Relaxed crystal structures

CdSn2Sb2 (R-3m), relaxed in r2SCAN+rVV10:
{"group": "R-3m", "cell": {"a": 4.26, "c": 27.143}, "sites": [["Cd", "3a", 0, 0, 0], ["Sn", "6c", 0, 0, 0.402], ["Sb", "6c", 0, 0, 0.2071]]}

HgGe2Sb2 (R-3m), relaxed in r2SCAN+rVV10:
{"group": "R-3m", "cell": {"a": 4.033, "c": 26.659}, "sites": [["Hg", "3a", 0, 0, 0], ["Ge", "6c", 0, 0, 0.4028], ["Sb", "6c", 0, 0, 0.2119]]}

CdSn2As2 (R-3m), relaxed in r2SCAN+rVV10:
{"group": "R-3m", "cell": {"a": 4, "c": 27.084}, "sites": [["Cd", "3a", 0, 0, 0], ["Sn", "6c", 0, 0, 0.4101], ["As", "6c", 0, 0, 0.2065]]}

HgPb2Sb2 (R-3m), relaxed in r2SCAN+rVV10:
{"group": "R-3m", "cell": {"a": 4.176, "c": 29.482}, "sites": [["Hg", "3a", 0, 0, 0], ["Pb", "6c", 0, 0, 0.3992], ["Sb", "6c", 0, 0, 0.197]]}

CdPb2Sb2 (R-3m), relaxed in r2SCAN+rVV10:
{"group": "R-3m", "cell": {"a": 4.329, "c": 27.38}, "sites": [["Cd", "3a", 0, 0, 0], ["Pb", "6c", 0, 0, 0.4003], ["Sb", "6c", 0, 0, 0.2011]]}

HgPb2Sb2 (R-3m), relaxed in vdW-DF3-opt2:
{"group": "R-3m", "cell": {"a": 4.114, "c": 31.168}, "sites": [["Hg", "3a", 0, 0, 0], ["Pb", "6c", 0, 0, 0.3993], ["Sb", "6c", 0, 0, 0.1956]]}
